Relaxed structures: Fm-3m HoS(100) on Fdd2 Y3Ge5(001)

10 cells of HoS(100) on 3 of Y3Ge5(001), with [01-2] along [310]; the film is strained by +0.3% and −0.1% in the plane and +0.2% along its normal. The learned potential PET-MAD placed the film on the substrate, for up to three pairs of terminations. DFT then relaxed up to 6 Å on each side of the interface, with the rest of the substrate held and the rest of the film rigid, and the same atoms of each slab alone.

The interface (60 Ge, 50 Ho, 50 S and 36 Y atoms), relaxed in r2SCAN+rVV10:
196
Lattice="-8.6166 -8.6555 0 8.6166 -8.6555 0 0 0 40.32" pbc="T T F"
Ge 1.438 -15.715 6.847
Ge -4.306 -10.245 6.846
Ge 1.439 -10.245 6.846
Ge -1.434 -7.06 6.847
Ge 4.311 -7.06 6.847
Ge -1.434 -1.589 6.846
Y -7.135 -10.011 7.882
Y -1.39 -10.011 7.882
Y 4.354 -10.011 7.882
Y -4.351 -7.301 7.869
Y 1.394 -7.301 7.869
Y 7.138 -7.301 7.869
Y -4.307 -12.98 8.085
Y 1.438 -12.98 8.085
Y -1.434 -4.325 8.085
Ge -1.435 -12.983 8.746
Ge -4.308 -4.327 8.746
Ge 1.437 -4.327 8.746
Ge 1.263 -16.022 9.276
Ge -4.136 -9.943 9.276
Ge 1.608 -9.943 9.276
Ge -1.609 -7.366 9.276
Ge 4.135 -7.366 9.276
Ge -1.264 -1.287 9.276
Ge -2.784 -14.482 10.329
Ge -0.089 -11.485 10.329
Ge 5.655 -11.485 10.329
Ge -5.657 -5.827 10.329
Ge 0.088 -5.827 10.329
Ge 2.783 -2.83 10.329
Y -0.037 -14.431 11.411
Y -2.837 -11.534 11.408
Y 2.907 -11.534 11.408
Y -2.909 -5.776 11.411
Y 2.836 -5.776 11.411
Y 0.035 -2.878 11.408
Y -5.745 -8.655 11.496
Y -0.001 -8.655 11.496
Y 5.744 -8.655 11.496
Ge -2.872 -8.655 12.302
Ge 2.872 -8.655 12.302
Ge 0 0 12.302
Ge 2.526 -14.101 12.811
Ge -5.398 -11.866 12.811
Ge 0.346 -11.866 12.811
Ge -0.346 -5.446 12.811
Ge 5.398 -5.446 12.811
Ge -2.526 -3.21 12.811
Ge -1.441 -15.797 13.756
Ge -1.431 -10.169 13.756
Ge 4.314 -10.169 13.756
Ge -4.314 -7.142 13.756
Ge 1.431 -7.142 13.756
Ge 1.441 -1.514 13.756
Y 4.248 -7.237 14.821
Y -1.376 -1.419 14.822
Y 1.352 -15.939 14.867
Y -1.442 -13.021 14.92
Y 4.314 -12.946 14.92
Y -4.257 -10.082 14.853
Y 1.519 -10.026 14.869
Y -1.488 -7.231 14.853
Y 1.436 -4.327 14.897
Ge 1.436 -12.982 15.75
Ge -1.38 -4.308 15.835
Ge 4.253 -4.35 15.832
Ge -1.265 -9.981 16.135
Ge -4.488 -7.337 16.135
Ge 4.684 -9.725 16.331
Ge 6.803 -7.589 16.331
Ge -6.179 -9.136 16.953
Ge 0.419 -8.189 16.965
Ge 2.698 -6.03 17.108
Ge 0.172 -2.627 17.111
Ge -0.036 -14.472 17.198
Ge -2.825 -11.65 17.219
Ge 2.908 -11.496 17.199
Ge -2.924 -5.666 17.214
Y -2.875 -8.658 18.172
Y 2.816 -14.47 18.27
Y 0.055 -11.498 18.271
Y -0.06 -5.641 18.267
Y 2.93 -3.019 18.267
Y 5.656 -5.788 18.448
Y -2.783 -2.872 18.452
Y 0.007 -17.239 18.602
Y 2.864 -8.729 18.601
Ge 5.744 -8.656 19.061
Ge -5.665 -8.652 19.452
Ge -0.085 -8.659 19.461
Ge 0.018 -14.204 19.616
Ge 2.854 -11.763 19.617
Ge 2.669 -5.727 19.557
Ge 0.206 -2.935 19.559
Ge -2.975 -11.482 19.671
Ge -2.776 -5.837 19.662
Ho -2.861 -8.653 21.516
Ho -6.405 -10.359 21.643
Ho 0.679 -6.951 21.648
Ho -1.165 -12.198 21.799
Ho -4.566 -5.113 21.799
Ho 5.752 -8.655 21.851
Ho 4.02 -5.089 21.931
Ho -1.13 -3.561 21.945
Ho 0.658 -15.544 22.03
Ho 2.231 -10.424 22.035
S -2.05 -14.733 22.324
S 4.938 -11.233 22.322
S 3.178 -7.832 22.305
S -0.289 -0.822 22.304
S 1.443 -12.984 22.415
S -0.373 -9.566 22.406
S -5.354 -7.745 22.403
S -1.922 -6.173 22.448
S 1.446 -4.327 22.404
S -3.804 -11.134 22.451
S -1.151 -12.127 24.948
S 5.753 -8.656 24.944
S -4.576 -5.185 24.947
S 4.024 -5.199 24.946
S -1.134 -3.456 24.947
S 0.579 -15.576 24.953
Ho -2.018 -14.717 25.046
Ho 4.907 -11.25 25.045
S -6.323 -10.376 24.97
S 2.311 -10.391 24.954
S -2.863 -8.655 25.017
Ho 3.17 -7.808 25.043
S 0.596 -6.935 24.969
Ho -0.281 -0.848 25.043
Ho 1.445 -12.984 25.07
Ho -3.738 -11.248 25.091
Ho -0.283 -9.53 25.074
Ho -5.444 -7.781 25.072
Ho -1.988 -6.063 25.09
Ho 1.445 -4.327 25.062
Ho 0.584 -15.58 27.766
S -2.001 -14.714 27.766
S 1.446 -12.983 27.766
Ho -1.139 -12.118 27.766
S -3.724 -11.252 27.766
S 4.892 -11.252 27.766
Ho -6.309 -10.387 27.766
Ho 2.307 -10.387 27.766
S -0.278 -9.521 27.766
Ho -2.863 -8.655 27.766
Ho 5.754 -8.655 27.766
S -5.448 -7.79 27.766
S 3.169 -7.79 27.766
Ho 0.584 -6.924 27.766
S -2.001 -6.059 27.766
Ho -4.586 -5.193 27.766
Ho 4.03 -5.193 27.766
S 1.446 -4.328 27.766
Ho -1.139 -3.462 27.766
S -0.278 -0.866 27.766
S 0.585 -15.578 30.482
S -1.139 -12.116 30.482
S -6.308 -10.385 30.482
S 2.308 -10.385 30.482
S -2.862 -8.654 30.482
S 5.755 -8.654 30.482
S 0.585 -6.923 30.482
S -4.585 -5.192 30.482
S 4.031 -5.192 30.482
S -1.139 -3.461 30.482
Ho -2 -14.714 30.555
Ho 1.446 -12.983 30.555
Ho -3.724 -11.252 30.555
Ho 4.893 -11.252 30.555
Ho -0.277 -9.52 30.555
Ho -5.447 -7.789 30.555
Ho 3.17 -7.789 30.555
Ho -2 -6.058 30.555
Ho 1.446 -4.327 30.555
Ho -0.277 -0.865 30.555
Ho 0.585 -15.578 33.116
Ho -1.138 -12.116 33.116
Ho -6.308 -10.385 33.116
Ho 2.308 -10.385 33.116
Ho -2.861 -8.654 33.116
Ho 5.755 -8.654 33.116
Ho 0.585 -6.923 33.116
Ho -4.585 -5.191 33.116
Ho 4.032 -5.192 33.116
Ho -1.138 -3.46 33.116
S -2 -14.712 33.43
S 1.446 -12.981 33.43
S -3.723 -11.25 33.43
S 4.893 -11.25 33.43
S -0.277 -9.519 33.43
S -5.447 -7.788 33.43
S 3.17 -7.788 33.43
S -2 -6.057 33.43
S 1.446 -4.326 33.43
S -0.277 -0.864 33.43

The strained slab of Fm-3m HoS(100) alone (50 Ho and 50 S atoms), relaxed in r2SCAN+rVV10:
100
Lattice="-8.6166 -8.6555 0 8.6166 -8.6555 0 0 0 25.6" pbc="T T F"
S -1.998 -14.718 7.147
S 1.449 -12.987 7.147
S -3.721 -11.256 7.147
S 4.896 -11.256 7.147
S -0.274 -9.525 7.147
S -5.444 -7.794 7.147
S 3.172 -7.794 7.147
S -1.998 -6.063 7.147
S 1.449 -4.332 7.147
S -0.274 -0.87 7.147
Ho 0.587 -15.584 7.53
Ho -1.136 -12.122 7.53
Ho -6.306 -10.391 7.53
Ho 2.311 -10.391 7.53
Ho -2.859 -8.66 7.53
Ho 5.757 -8.66 7.53
Ho 0.587 -6.928 7.53
Ho -4.583 -5.197 7.53
Ho 4.034 -5.197 7.53
Ho -1.136 -3.466 7.53
Ho -1.997 -14.718 9.967
Ho 1.449 -12.987 9.967
Ho -3.721 -11.256 9.967
Ho 4.896 -11.256 9.967
Ho -0.274 -9.525 9.967
Ho -5.444 -7.794 9.967
Ho 3.172 -7.794 9.967
Ho -1.997 -6.063 9.967
Ho 1.449 -4.332 9.967
Ho -0.274 -0.87 9.967
S 0.588 -15.584 10.135
S -1.136 -12.122 10.135
S -6.306 -10.391 10.135
S 2.311 -10.391 10.135
S -2.859 -8.659 10.135
S 5.758 -8.659 10.135
S 0.588 -6.928 10.136
S -4.582 -5.197 10.135
S 4.034 -5.197 10.135
S -1.136 -3.466 10.135
Ho 0.588 -15.584 12.801
S -1.997 -14.718 12.801
S 1.449 -12.987 12.801
Ho -1.136 -12.122 12.801
S -3.72 -11.256 12.801
S 4.896 -11.256 12.801
Ho -6.306 -10.39 12.801
Ho 2.311 -10.39 12.801
S -0.274 -9.525 12.801
Ho -2.859 -8.659 12.801
Ho 5.758 -8.659 12.801
S -5.444 -7.794 12.801
S 3.173 -7.794 12.801
Ho 0.588 -6.928 12.801
S -1.997 -6.063 12.801
Ho -4.582 -5.197 12.801
Ho 4.034 -5.197 12.801
S 1.449 -4.332 12.801
Ho -1.136 -3.466 12.801
S -0.274 -0.869 12.801
S 0.589 -15.582 15.517
S -1.135 -12.12 15.517
S -6.305 -10.389 15.517
S 2.312 -10.389 15.517
S -2.858 -8.658 15.517
S 5.759 -8.658 15.517
S 0.589 -6.927 15.517
S -4.581 -5.196 15.517
S 4.035 -5.196 15.517
S -1.135 -3.464 15.517
Ho -1.996 -14.717 15.589
Ho 1.45 -12.986 15.589
Ho -3.72 -11.255 15.589
Ho 4.897 -11.255 15.589
Ho -0.273 -9.524 15.589
Ho -5.443 -7.793 15.589
Ho 3.174 -7.793 15.589
Ho -1.996 -6.062 15.589
Ho 1.45 -4.331 15.589
Ho -0.273 -0.869 15.589
Ho 0.589 -15.582 18.151
Ho -1.134 -12.12 18.151
Ho -6.304 -10.389 18.151
Ho 2.312 -10.389 18.151
Ho -2.858 -8.658 18.151
Ho 5.759 -8.658 18.151
Ho 0.589 -6.926 18.151
Ho -4.581 -5.195 18.151
Ho 4.036 -5.195 18.151
Ho -1.134 -3.464 18.151
S -1.996 -14.716 18.465
S 1.45 -12.985 18.465
S -3.72 -11.254 18.465
S 4.897 -11.254 18.465
S -0.273 -9.523 18.465
S -5.443 -7.792 18.465
S 3.174 -7.792 18.465
S -1.996 -6.061 18.465
S 1.45 -4.33 18.465
S -0.273 -0.867 18.465
